Relaxed structures: Pb3Pt on amorphous SiO2

The learned potential PET-MAD made the oxide and the electrode by melting and quenching. DFT then relaxed the atoms toward forces of 0.1 eV/Å.

A periodic stack of oxide and electrode (O68Pb35Pt11Si34), relaxed in r2SCAN:
148
Lattice="10.5 0 0 0 10.5 0 0 0 26.4929" pbc="T T T"
Si 4.959 1.288 0.052
Si 1.809 7.531 0.112
O 1.335 5.981 0.247
O 6.093 7.883 0.197
Si 4.627 8.637 0.346
O 8.578 9.03 0.334
O 3.529 1.944 0.38
O 7.861 3.415 0.58
Si 2.341 2.778 1.083
Si 7.476 8.116 1.061
O 6.024 1.609 1.217
O 1.408 8.501 1.355
O 8.274 6.794 1.626
Si 7.373 2.329 1.752
O 1.323 1.831 1.901
O 4.268 8.77 1.911
O 8.479 1.175 2.112
O 2.978 3.852 2.132
O 6.935 8.882 2.369
Si 1.141 9.073 2.874
O 10.062 9.573 2.876
Si 5.434 8.965 2.975
O 6.979 2.999 3.194
Si 8.568 6.425 3.174
Si 9.142 0.351 3.376
O 1.923 10.405 3.442
Si 1.299 1.43 3.471
O 9.77 5.361 3.642
O 5.393 10.411 3.668
Si 3.094 3.836 3.759
O 1.719 7.849 3.793
O 7.194 5.916 3.871
O 10.273 1.344 4.036
O 5.223 7.745 3.982
O 4.586 3.442 4.217
O 2.117 2.603 4.265
O 2.748 5.335 4.312
O 9.187 7.545 4.252
O 7.967 10.464 4.463
Si 6.102 3.023 4.578
Si 6.393 0.071 4.947
Si 2.279 6.79 4.897
Si 9.896 6.273 5.062
O 6.155 1.606 5.401
Si 7.163 5.636 5.489
O 6.681 4.106 5.638
Si 5.131 7.837 5.584
O 0.865 6.448 5.713
O 3.509 7.467 5.792
O 5.821 9.334 5.926
O 8.701 5.781 6.082
O 6.1 6.669 6.185
Pb 2.088 1.046 7.9
Pb 9.351 10.311 7.951
Pb 0.434 3.696 8.625
Pb 3.143 5.409 8.805
Pb 5.562 0.668 8.908
Pb 2.237 8.507 9.036
Pb 8.135 2.272 9.614
Pb 9.258 7.695 9.796
Pb 5.352 8.356 10.241
Pt 3.265 0.201 10.479
Pt 7.956 10.041 10.548
Pb 0.432 0.529 10.665
Pb 2.961 2.941 10.698
Pb 5.499 5.135 11.046
Pb 1.295 6.135 11.241
Pt 0.044 3.307 11.382
Pb 8.722 5.3 11.918
Pt 7.174 3.026 12.066
Pt 7.393 7.75 12.098
Pb 5.375 0.973 12.193
Pb 2.519 9.05 12.579
Pb 8.989 1.073 12.906
Pt 4.365 3.618 13.259
Pb 9.866 8.325 13.514
Pb 1.606 3.684 13.712
Pb 5.32 6.424 13.979
Pb 6.488 9.423 14.202
Pb 3.074 1.21 14.853
Pb 6.467 2.893 14.939
Pb 2.309 6.673 14.912
Pt 3.821 9.086 15.04
Pt 7.875 7.126 15.107
Pb 9.081 4.62 15.185
Pt 10.358 7.189 16.341
Pb 9.826 1.835 16.426
Pb 3.787 3.923 16.399
Pt 1.085 4.561 16.418
Pt 6.164 5.336 16.479
Pb 1.429 9.441 16.598
Pb 5.36 0.266 16.935
Pb 8.544 9.386 16.869
Pb 4.802 7.613 17.305
Pb 7.269 3.191 17.994
Pb 8.239 6.425 18.05
Pb 1.765 6.519 18.329
Pb 10.328 4.02 18.808
O 2.907 9.735 20.238
O 2.904 2.093 20.421
O 4.203 4.583 20.456
O 7.406 0.457 20.566
O 4.598 7.337 20.63
O 9.505 9.138 20.713
Si 2.515 0.64 21.04
O 5.37 2.299 21.01
Si 4.083 8.861 21.003
O 5.177 10.076 21.089
O 0.905 0.581 21.174
Si 3.96 3.115 21.154
Si 6.071 0.908 21.395
Si 4.494 5.886 21.426
Si 8.166 9.8 21.418
Si 10.441 9.966 21.81
O 7.106 8.755 22.084
O 5.796 5.416 22.357
O 3.215 5.956 22.439
O 9.111 0.098 22.531
O 3.258 0.639 22.517
O 3.497 8.594 22.497
O 3.424 3.412 22.679
O 6.62 1.149 22.915
O 0.736 9.063 22.879
Si 3.658 9.868 23.477
Si 3.142 4.775 23.559
Si 6.493 8.648 23.607
O 5.24 9.699 23.911
Si 5.857 5.643 24.014
O 5.837 7.253 24.014
O 1.72 4.841 24.335
Si 6.964 1.642 24.415
O 7.961 2.918 24.42
O 7.872 8.789 24.428
Si 0.984 9.307 24.462
O 4.441 5.009 24.551
O 2.494 9.933 24.62
O 7.093 5.171 24.992
O 10.224 10.135 25.074
O 5.539 1.916 25.158
O 0.998 7.921 25.258
O 7.76 0.617 25.387
Si 8.668 9.795 25.406
O 9.734 4.638 25.549
Si 8.187 4.054 25.565
Si 0.873 4.76 25.743
O 3.408 7.742 26.256
O 1.419 3.425 26.439
O 4.769 10.184 26.382

A periodic stack of oxide and electrode (O68Pb35Pt11Si34), relaxed in r2SCAN:
148
Lattice="10.5 0 0 0 10.5 0 0 0 27.4082" pbc="T T T"
O 1.119 6.122 0.05
O 3.283 0.203 0.159
O 2.354 3.812 0.691
O 4.967 8.803 0.947
O 9.741 7.802 1.145
Si 6.358 8.008 1.081
Si 0.209 6.52 1.342
O 7.516 9.077 1.42
Si 3.912 9.933 1.406
O 9.853 5.16 1.595
O 1.365 1.575 1.999
O 9.728 10.335 2.04
Si 2.111 3.04 2.116
Si 8.979 8.901 2.08
O 2.665 9.121 2.054
O 4.637 0.559 2.324
O 6.205 6.87 2.263
O 9.564 2.553 2.472
O 1.127 6.986 2.612
Si 10.418 1.161 2.669
Si 10.045 4.08 2.795
O 3.491 2.81 2.919
O 1.152 3.965 3.045
O 3.653 6.807 2.974
Si 2.41 7.859 3.031
Si 5.14 7.207 3.433
Si 4.234 1.519 3.556
O 8.735 8.319 3.587
O 5.255 8.849 3.723
O 9.323 4.8 4.014
O 0.157 0.724 4.23
O 5.482 2.122 4.416
O 3.299 0.638 4.542
O 2.3 8.539 4.502
O 8.207 2.148 4.693
O 5.404 6.897 5.033
O 6.932 4.402 5.076
Si 6.739 2.76 5.163
Si 8.518 8.216 5.195
Si 8.458 5.007 5.346
Si 5.523 8.542 5.327
Si 2.878 9.804 5.36
O 8.537 6.626 5.65
Si 0.042 0.081 5.717
O 7.071 8.843 5.707
O 9.671 9.195 5.814
O 4.277 9.27 6.107
O 1.57 10.271 6.239
Si 8.713 2.359 6.272
O 9.152 3.949 6.432
O 9.813 1.236 6.654
O 7.103 2.324 6.746
Pb 2.209 7.719 8.58
Pb 3.38 4.32 8.775
Pb 6.616 6.144 8.879
Pb 9.847 6.097 9.257
Pb 8.106 9.079 9.279
Pb 1.734 0.194 9.653
Pb 0.694 3.311 10.07
Pb 4.874 9.353 10.069
Pt 4.214 6.55 10.161
Pb 6.813 1.516 10.347
Pt 5.73 4.079 10.476
Pt 0.098 8.577 10.502
Pb 3.684 2.166 11.132
Pb 1.75 6.193 11.4
Pb 8.231 4.421 11.541
Pb 9.587 0.609 11.641
Pt 7.061 9.588 12.033
Pb 8.837 7.464 12.305
Pb 5.561 7.164 12.45
Pb 1.749 9.437 12.742
Pb 1.491 3.053 13.261
Pb 5.081 0.478 13.537
Pb 5.51 3.787 13.494
Pt 0.156 0.765 14.282
Pb 0.499 6.585 14.433
Pb 8.907 3.09 14.528
Pb 8.049 10.255 14.687
Pb 3.872 8.125 14.932
Pb 7.167 6.346 15.147
Pb 3.164 4.952 15.27
Pt 6.437 2.053 15.469
Pb 2.578 1.163 15.667
Pt 1.239 9.066 15.752
Pt 9.448 5.189 16.308
Pt 5.428 10.081 16.441
Pt 5.601 4.542 16.715
Pb 10.236 0.531 17.126
Pt 5.451 7.356 17.068
Pb 0.979 3.587 17.277
Pb 0.691 6.963 17.549
Pb 7.958 2.848 17.715
Pb 7.563 9.088 17.742
Pb 4.836 2.031 17.829
Pb 3.25 9.158 17.992
Pb 3.661 5.629 18.41
Pb 7.619 5.855 18.402
O 10.395 3.075 20.226
O 2.223 1.949 20.904
O 4.7 0.786 21.198
Si 0.641 1.978 21.239
O 5.843 5.482 21.224
O 0.066 0.457 21.312
O 10.252 8.176 21.416
Si 9.953 4.004 21.541
O 8.336 4.059 21.59
Si 3.639 1.984 21.664
O 4.289 3.443 21.703
O 10.49 5.524 21.818
Si 7.269 5.204 22.029
O 8.123 6.575 22.124
Si 10.429 9.61 22.214
Si 9.722 6.886 22.277
Si 4.994 4.698 22.427
O 0.249 2.944 22.529
Si 4.615 0.149 22.717
O 3.907 9.199 22.846
O 1.267 9.478 23.122
O 9.066 9.656 23.128
O 3.521 1.327 23.173
O 6.406 4.533 23.288
O 3.873 5.392 23.34
O 5.978 0.253 23.575
Si 2.619 8.972 23.842
O 9.882 7.331 23.863
O 2.534 7.413 24.262
Si 8.926 8.575 24.365
O 7.482 7.881 24.613
O 10.089 1.538 24.675
Si 3.574 6.242 24.692
O 4.977 6.938 25.135
Si 6.066 0.374 25.205
O 2.906 9.836 25.163
O 7.536 0.943 25.625
Si 6.22 7.84 25.633
O 9.333 9.523 25.638
Si 9.146 0.659 25.727
O 4.77 1.226 25.701
O 2.916 5.264 25.822
O 5.819 9.397 25.811
O 2.065 1.708 25.86
Si 0.517 2.167 25.911
Si 3.266 0.645 26.035
O 0.642 3.783 26.133
Si 1.766 4.739 26.87
O 9.995 1.358 26.982
O 6.665 7.273 27.084

A periodic stack of oxide and electrode (O68Pb35Pt11Si34), relaxed in r2SCAN:
148
Lattice="10.5 0 0 0 10.5 0 0 0 27.7791" pbc="T T T"
Si 2.74 6.061 0.157
Si 1.273 10.283 0.331
O 0.332 2.84 0.551
Si 0.043 7.348 0.589
O 0.68 8.823 0.61
O 1.21 6.22 0.706
O 6.335 9.168 1.037
Si 3.74 3.564 1.346
O 3.602 5.199 1.253
O 1.273 0.675 1.685
O 9.406 7.337 1.724
Si 0.993 2.264 1.934
O 2.411 3.025 2.107
O 5.026 2.971 2.131
O 6.915 1.024 2.377
Si 6.614 9.9 2.433
Si 6.084 2.239 3.121
O 7.89 9.091 3.116
O 5.118 9.807 3.105
O 10.486 2.468 3.193
Si 9.018 7.889 3.182
O 6.941 3.432 3.806
O 10.458 8.239 3.909
O 8.462 6.6 3.985
Si 4.39 0.193 4.255
O 2.903 0.917 4.251
O 5.383 1.476 4.389
Si 10.186 2.937 4.734
O 10.219 4.577 4.71
O 4.347 5.559 5.149
Si 9.188 5.762 5.171
O 1.967 6.62 5.211
Si 0.72 7.687 5.253
O 8.698 2.606 5.409
Si 7.339 3.61 5.387
O 4.22 9.584 5.414
O 0.89 2.218 5.586
Si 2.425 1.659 5.66
O 3.396 2.942 5.889
O 7.951 5.028 5.899
O 1.384 9.023 5.88
O 10.039 6.855 6.04
O 5.911 3.6 6.229
Si 4.377 4.215 6.155
Si 3.296 6.408 6.162
Si 2.912 9.365 6.362
O 2.636 0.466 6.804
O 3.409 7.868 6.944
O 3.519 5.166 7.27
Pb 9.783 0.338 8.419
Pb 8.319 6.674 9.012
Pb 10.122 3.323 9.385
Pb 6.88 1.053 9.454
Pb 3.925 2.978 9.55
Pb 0.634 8.309 9.659
Pb 5.71 8.676 10.114
Pb 3.019 10.335 10.285
Pt 0.15 5.819 10.421
Pt 8.385 9.287 10.379
Pb 5.529 5.54 10.55
Pt 8.088 4.602 10.97
Pt 1.739 2.382 11.199
Pb 0.009 0.245 11.679
Pb 2.545 5.042 11.703
Pb 6.375 2.779 12.024
Pb 8.977 7.242 12.26
Pb 10.163 3.803 12.544
Pt 4.428 9.296 12.622
Pb 7.048 10.294 12.815
Pb 1.807 8.239 12.891
Pb 3.654 1.422 13.103
Pb 5.196 6.824 13.381
Pt 9.492 9.812 14.12
Pb 0.562 1.71 14.717
Pb 3.888 4.151 14.89
Pb 7.729 3.641 15.025
Pb 0.393 5.625 14.994
Pb 7.823 7.884 15.327
Pb 4.028 9.342 15.501
Pt 6.057 5.738 15.735
Pt 3.076 1.564 15.936
Pb 0.776 8.776 15.986
Pb 8.749 0.355 16.706
Pb 5.757 1.755 16.668
Pt 1.819 4.15 16.782
Pt 8.693 5.699 16.818
Pt 6.366 9.61 17.095
Pb 3.748 6.438 17.269
Pb 9.773 3.328 17.75
Pb 1.294 0.712 17.883
Pb 0.539 6.413 18.144
Pb 6.336 4.455 18.267
Pb 7.02 7.376 18.433
Pb 4.143 10.288 18.616
Pb 3.407 3.016 18.7
O 7.834 2.058 20.553
O 10.236 3.266 20.948
O 10.342 0.6 21.082
Si 9.369 1.91 21.227
O 0.385 8.386 21.325
O 0.949 5.636 21.611
O 6.183 0.626 22.062
Si 7.137 1.95 22.074
Si 0.15 4.29 22.126
Si 0.119 9.824 22.086
Si 0.939 7.148 22.257
O 8.667 1.903 22.717
O 2.411 7.596 22.795
O 9.334 4.84 22.927
O 9.225 9.705 22.89
O 6.31 3.026 23.004
O 1.451 10.007 23.048
O 4.157 9.571 23.101
O 0.971 3.388 23.217
Si 5.506 10.419 23.38
O 10.428 7.112 23.529
Si 2.684 9.023 23.549
O 6.744 9.516 23.956
Si 9.706 5.814 24.179
Si 8.341 9.811 24.223
O 5.081 1.152 24.362
Si 5.694 2.665 24.487
Si 0.833 3.543 24.835
O 8.475 0.734 24.956
O 4.626 3.743 25.035
O 8.393 6.216 25.02
O 0.36 5.082 25.068
O 2.664 8.801 25.164
O 8.954 8.759 25.257
O 2.21 3.048 25.489
O 10.237 2.68 25.629
O 6.801 2.59 25.662
Si 8.52 7.455 26.068
Si 7.655 1.338 26.206
Si 3.467 3.778 26.169
O 4.923 9.045 26.441
O 2.961 5.27 26.531
Si 3.354 8.856 26.64
O 6.831 0.106 26.797
O 7.153 7.817 26.82
O 0.363 0.553 27.021
O 9.747 7.056 27.012
Si 10.175 2.015 27.096
Si 6.32 9.153 27.215
O 8.6 1.867 27.396
O 2.753 10.1 27.486
O 3.858 3.048 27.572
O 3.214 7.554 27.588

A periodic stack of oxide and electrode (O68Pb35Pt11Si34), relaxed in r2SCAN:
148
Lattice="10.5 0 0 0 10.5 0 0 0 26.8228" pbc="T T T"
O 6.934 5.42 0.12
Si 8.213 4.431 0.159
Si 5.399 5.842 0.426
O 0.963 3.24 0.623
O 9.575 5.172 0.622
O 3.514 2.478 0.709
O 9.483 9.962 1.032
O 8 3.22 1.221
O 1.58 5.751 1.211
O 5.258 7.235 1.248
Si 4.242 8.493 1.248
Si 0.425 4.613 1.31
O 4.772 4.705 1.381
Si 4.389 3.218 1.838
O 2.808 8.028 1.839
O 5.731 2.34 2.028
O 0.14 7.798 1.964
Si 1.57 7.06 2.176
O 4.867 9.673 2.152
Si 9.973 9.204 2.376
Si 7.217 2.724 2.548
O 0.134 4.411 2.901
O 3.452 3.354 3.148
O 0.633 9.927 3.244
O 8.069 1.544 3.314
O 8.643 9.12 3.292
O 7.003 3.883 3.68
O 1.576 6.492 3.708
O 7.87 6.609 3.671
Si 5.118 9.848 3.721
O 1.319 1.813 3.803
O 5.543 0.853 4.152
Si 0.725 5.194 4.208
Si 7.696 8.172 4.17
O 6.202 8.753 4.219
Si 2.449 2.869 4.305
Si 0.79 0.44 4.488
O 3.698 9.727 4.497
Si 8.492 1.369 4.901
O 1.717 4.157 4.968
O 9.847 0.596 5.155
O 9.99 5.655 5.153
Si 8.478 6.22 5.167
Si 7.215 3.731 5.289
O 3.308 1.995 5.355
O 8.585 2.877 5.495
Si 3.334 0.372 5.614
Si 5.862 1.212 5.727
O 8.307 7.783 5.673
O 1.749 0.016 5.756
O 7.372 0.599 5.816
O 5.992 2.835 5.907
O 7.469 5.19 5.923
O 4.696 0.408 6.567
Pb 9.071 9.189 8.902
Pb 5.339 5.401 9.036
Pb 7.231 1.226 9.062
Pb 10.151 6.273 9.099
Pb 2.529 7.501 9.149
Pb 4.106 1.951 9.402
Pb 5.976 8.635 9.506
Pb 1.249 0.208 9.689
Pb 0.976 3.509 9.683
Pb 8.317 3.823 10.027
Pt 7.527 6.475 10.306
Pt 3.615 9.762 10.53
Pt 3.446 4.377 10.746
Pt 1.303 5.808 11.454
Pb 9.323 1.032 11.596
Pt 8.146 8.992 11.607
Pb 5.896 0.338 11.788
Pb 5.813 3.731 11.935
Pb 3.886 6.99 11.958
Pb 0.3 8.317 11.96
Pb 9.444 5.158 12.674
Pb 2.423 0.264 12.848
Pb 6.844 6.909 12.947
Pb 2.374 3.352 13.112
Pt 4.929 1.845 13.98
Pb 4.699 9.363 14.47
Pb 7.625 1.055 14.739
Pb 2.237 6.379 15.036
Pb 6.236 4.291 15.114
Pb 8.455 8.557 15.352
Pt 3.582 3.914 15.51
Pb 1.032 9.427 15.46
Pt 8.483 3.206 16.169
Pb 0.395 1.957 16.368
Pb 9.385 5.725 16.451
Pb 4.06 1.372 16.622
Pb 5.579 7.057 16.648
Pt 6.197 10.054 16.776
Pt 3.25 8.479 16.854
Pb 1.777 4.432 17.522
Pt 10.06 9.854 17.798
Pb 7.983 1.244 18.123
Pb 1.048 7.423 18.279
Pb 7.9 8.394 18.576
Pb 2.061 0.066 18.681
Pb 4.867 9.226 19.148
O 5.625 4.428 19.766
O 3.314 2.703 20.724
O 0.519 3.694 20.849
O 8.19 3.686 20.772
Si 4.414 3.968 20.824
Si 6.758 4.464 21.009
O 3.116 4.998 21.036
O 9.709 1.482 21.265
Si 2.099 3.704 21.326
Si 9.578 3.101 21.437
O 0.643 9.567 21.385
O 7.105 5.975 21.509
O 9.312 7.405 21.649
O 5.59 3.81 22.008
Si 10.418 0.354 22.168
Si 10.277 8.508 22.321
Si 8.064 6.795 22.521
O 1.981 3.442 22.922
O 9.391 3.364 23.019
O 9.43 9.799 22.966
O 0.889 1.049 23.26
O 7.427 8.071 23.282
O 0.62 7.725 23.458
O 2.886 5.671 23.724
O 8.589 5.789 23.665
Si 1.921 4.456 24.162
Si 9.344 4.468 24.195
O 4.026 7.934 24.218
O 5.753 9.931 24.369
O 0.385 4.836 24.524
Si 7.079 8.943 24.597
Si 1.16 0.588 24.793
O 1.819 9.618 24.775
Si 3.413 6.61 24.908
Si 1.081 8.186 24.951
Si 4.89 8.839 25.232
O 8.536 3.896 25.474
O 2.599 3.983 25.539
O 8.126 9.736 25.494
O 10.284 0.567 25.632
O 2.129 1.54 25.609
O 6.247 7.966 25.619
O 2.055 7.124 25.658
O 4.469 5.944 25.921
O 10.299 8.403 25.901
Si 9.529 9.789 26.253
Si 2.273 2.804 26.58
O 4.078 9.148 26.589

A periodic stack of oxide and electrode (O68Pb35Pt11Si34), relaxed in r2SCAN:
148
Lattice="10.5 0 0 0 10.5 0 0 0 27.4843" pbc="T T T"
O 6.047 4.61 0.035
Si 1.072 6.258 0.223
O 1.707 1.976 0.423
Si 0.766 3.315 0.605
O 4.932 8.223 0.648
O 7.695 9.801 0.721
O 1.293 4.804 0.921
O 1.24 9.912 0.936
O 0.611 7.357 1.33
Si 5.966 5.304 1.478
O 7.216 6.407 1.634
O 4.48 5.913 1.708
O 10.202 3.056 1.814
Si 4.301 7.526 1.952
Si 1.328 8.667 1.98
O 2.84 8.146 2.246
Si 7.832 10.271 2.232
O 6.705 0.984 2.287
O 9.322 0.34 2.539
O 6.546 4.474 2.8
Si 7.686 5.676 3.048
O 9.212 5.162 3.112
O 5.182 7.821 3.245
Si 10.003 3.756 3.266
O 7.568 9.057 3.294
O 0.639 9.199 3.369
Si 5.91 1.23 3.647
Si 10.406 0.117 3.74
O 1.105 1.238 3.921
O 4.531 2.029 3.97
O 0.961 3.857 4.015
Si 6.515 8.073 4.095
O 9.122 2.826 4.249
O 5.532 10.248 4.18
O 7.357 6.676 4.272
O 6.962 1.803 4.724
Si 1.302 2.541 4.923
O 9.521 0.339 5.119
Si 4.096 1.849 5.564
Si 9.31 1.911 5.594
O 5.937 8.383 5.636
O 2.721 2.635 5.666
Si 5.397 9.909 5.776
O 3.993 0.258 6.043
O 0.252 2.398 6.159
Si 6.724 1.748 6.332
O 5.282 2.503 6.521
O 6.486 0.185 6.717
O 8.215 2.184 6.788
Pb 3.959 5.515 7.484
Pb 8.664 7.695 8.08
Pb 6.717 5.284 8.942
Pb 2.046 7.488 9.03
Pb 10.139 4.874 9.11
Pb 5.493 8.491 9.338
Pb 2.566 3.484 9.373
Pb 10.172 10.358 9.617
Pb 6.758 1.049 10.156
Pt 4.276 6.125 10.27
Pt 10.198 7.383 10.444
Pt 7.946 9.059 10.51
Pb 3.26 10.408 10.752
Pb 8.66 3.279 11.371
Pb 5.481 3.811 11.394
Pb 1.729 5.509 11.55
Pb 7.729 6.662 11.796
Pt 3.123 2.504 11.915
Pt 5.715 9.66 12.081
Pb 0.629 1.599 12.543
Pb 0.879 8.889 12.474
Pb 4.164 7.466 12.809
Pb 8.433 10.395 12.885
Pb 4.265 0.785 13.841
Pb 9.963 4.729 13.963
Pt 1.663 6.712 14.057
Pb 2.764 3.938 14.294
Pb 5.973 5.085 14.39
Pb 9.396 7.63 15.024
Pb 6.375 9.013 14.957
Pb 7.798 2.153 15.145
Pt 0.647 2.447 15.256
Pb 2.553 9.079 15.472
Pb 10.266 0.002 15.927
Pt 4.721 7.018 15.955
Pt 8.058 4.849 16.126
Pt 5.351 1.248 16.384
Pt 4.491 4.017 16.483
Pb 2.184 5.997 16.774
Pb 2.811 1.971 17.261
Pb 10.274 3.917 17.315
Pb 7.249 7.07 17.51
Pb 7.559 10.428 17.577
Pb 4.411 9.396 17.897
Pb 6.66 3.25 18.123
Pb 4.654 5.773 18.639
O 9.137 4.481 20.29
O 1.038 5.795 20.608
O 1.075 3.061 20.654
Si 0.191 4.412 20.897
O 2.259 0.632 21.598
O 2.287 8.27 21.642
Si 8.56 4.791 21.835
Si 1.729 6.7 21.823
Si 1.361 1.999 21.882
O 8.437 6.399 22.005
O 9.405 8.84 21.962
O 10.37 1.266 22.072
O 2.871 5.647 22.343
O 7.232 4.056 22.385
O 10.04 4.341 22.446
Si 2.166 9.717 22.46
Si 9.86 10.289 22.627
O 0.498 6.895 22.837
Si 9.463 7.405 22.77
O 2.153 3.027 22.969
O 4.666 3.815 23.215
Si 3.117 4.351 23.325
O 0.754 9.78 23.306
O 8.466 0.107 23.357
Si 6.231 3.535 23.582
O 3.226 9.895 23.669
O 6.578 1.951 23.839
O 9.04 7.336 24.326
Si 7.868 1.148 24.414
O 9.083 2.186 24.751
O 2.873 5.098 24.788
O 6.565 4.298 24.956
O 2.338 7.876 24.968
Si 2.8 9.449 25.178
Si 3.065 6.525 25.568
O 4.64 6.893 25.745
O 7.612 0.308 25.777
Si 9.178 6.988 25.899
O 1.764 10.466 25.941
O 6.6 8.499 26.147
O 4.15 9.482 26.053
Si 9.403 2.413 26.318
O 8.085 5.861 26.325
Si 7.229 4.49 26.412
O 0.069 6.354 26.442
Si 5.079 8.252 26.533
O 9.09 8.488 26.536
O 0.077 3.472 26.619
Si 7.794 9.449 26.658
O 8.058 3.155 26.878
O 10.01 1.005 26.959
O 2.544 6.511 27.1
Si 1.076 0.568 27.301

A periodic stack of oxide and electrode (O68Pb35Pt11Si34), relaxed in r2SCAN:
148
Lattice="10.5 0 0 0 10.5 0 0 0 25.3196" pbc="T T T"
Si 6.152 5.049 0.238
O 8.533 2.813 0.419
Si 3.402 6.18 0.384
O 2.53 4.847 0.76
O 4.913 5.867 0.815
O 4.941 10.026 0.826
Si 3.595 0.47 0.861
Si 10.402 7.347 0.882
O 8.785 7.528 0.941
O 7.526 10.196 0.915
O 0.168 5.753 0.977
O 0.469 3.074 1.229
O 2.97 7.485 1.205
O 2.319 10.052 1.215
O 7.339 5.225 1.334
Si 1.115 4.561 1.496
Si 9.478 2.571 1.709
O 3.698 1.633 1.998
Si 7.952 6.578 1.957
Si 2.228 8.657 2.013
O 0.666 8.188 2.062
O 9.34 1.012 2.243
Si 7.847 0.307 2.374
O 6.894 1.585 2.62
O 6.75 7.406 2.646
O 8.985 3.558 2.892
O 1.217 4.605 3.115
O 9.089 6.292 3.064
O 5.192 3.446 3.356
O 2.992 8.984 3.429
Si 3.998 2.275 3.471
O 7.502 9.729 3.564
Si 6.297 2.335 3.92
O 2.984 6.494 3.854
Si 6.852 8.275 4.007
O 2.618 2.681 4.217
O 5.03 1.364 4.422
Si 3.679 7.898 4.439
Si 8.974 3.571 4.51
Si 1.409 3.736 4.471
Si 9.207 6.52 4.648
O 5.292 8.204 4.588
O 7.564 2.771 4.87
O 10.489 3.017 4.89
O 0.265 6.928 4.991
O 7.994 7.587 4.997
Si 1.851 6.462 5.099
O 8.86 5.03 5.221
O 1.799 4.893 5.572
O 2.763 7.668 5.841
Pb 2.915 0.493 7.521
Pb 10.324 10.39 7.644
Pb 5.97 1.913 7.995
Pb 3.074 3.604 8.222
Pb 10.201 4.441 8.378
Pb 7.078 6.02 8.784
Pb 7.238 9.412 8.829
Pb 3.835 7.419 9.047
Pt 0.924 2.024 9.142
Pt 4.568 10.075 9.58
Pb 0.182 7.98 9.748
Pb 8.81 1.652 9.846
Pt 1.763 5.739 9.824
Pt 6.858 3.642 10.104
Pt 4.437 4.979 10.24
Pb 1.987 10.374 10.655
Pt 8.148 7.702 10.912
Pb 5.218 1.72 11.222
Pb 9.612 5.319 11.295
Pb 2.416 3.207 11.377
Pb 5.587 8.816 11.898
Pb 6.339 5.786 12.054
Pb 8.476 10.155 12.229
Pb 2.453 6.374 12.484
Pb 7.924 2.931 12.725
Pb 0.368 8.693 13.586
Pt 6.385 0.778 13.731
Pb 3.621 0.221 13.808
Pb 0.246 1.869 13.91
Pb 4.576 3.763 14.124
Pt 1.882 4.071 14.061
Pb 9.976 5.231 14.641
Pb 4.011 7.258 15.141
Pb 6.989 5.836 15.196
Pb 6.675 9.188 15.497
Pt 1.534 10.448 15.463
Pt 9.11 7.872 15.674
Pb 7.725 2.436 15.825
Pt 5.001 1.654 15.93
Pb 9.47 10.465 16.514
Pb 2.388 2.267 16.691
Pb 2.176 5.24 16.719
Pb 1.23 8.241 17.119
Pb 3.968 9.812 17.099
Pb 5.219 4.078 17.27
Pb 9.618 6.07 17.722
O 7.09 10.068 19.468
O 8.966 1.455 19.744
O 1.345 1.749 19.928
O 6.232 7.226 19.923
O 6.527 2.252 20.216
O 3.966 2.486 20.182
Si 7.503 0.957 20.311
Si 6.625 8.748 20.356
O 0.96 5.624 20.467
Si 10.322 1.817 20.558
O 5.402 4.7 20.647
Si 2.614 2.049 20.948
Si 5.305 3.084 20.894
O 10.153 3.339 21.168
Si 6.051 6.109 21.16
O 5.577 9.451 21.44
Si 0.879 4.346 21.544
O 7.777 8.564 21.544
O 10.4 0.658 21.66
Si 1.196 6.666 21.739
O 2.69 7.236 21.687
O 2.152 3.378 21.77
O 7.497 5.664 21.782
O 7.514 0.585 21.925
O 2.957 0.834 21.966
O 0.237 7.918 22.083
O 5.147 6.889 22.273
Si 6.909 9.645 22.44
O 5.139 2.82 22.507
O 0.916 5.415 22.799
Si 3.759 7.502 22.871
Si 10.355 0.459 23.239
O 7.521 2.842 23.314
Si 8.058 5.733 23.309
O 3.591 9.08 23.324
Si 2.848 0.039 23.377
Si 9.935 8.173 23.477
O 8.734 7.144 23.565
O 9.367 9.707 23.57
O 1.278 10.399 23.72
Si 6.023 2.614 23.848
O 9.142 4.594 23.792
O 9.98 1.909 23.853
O 6.579 9.284 23.974
O 3.37 6.565 24.136
Si 8.862 3.039 24.168
O 6.729 5.703 24.212
O 6.028 1.153 24.479
O 3.393 0.948 24.631
O 0.396 7.9 24.762
O 5.66 3.574 25.107
Si 6.266 10.267 25.237
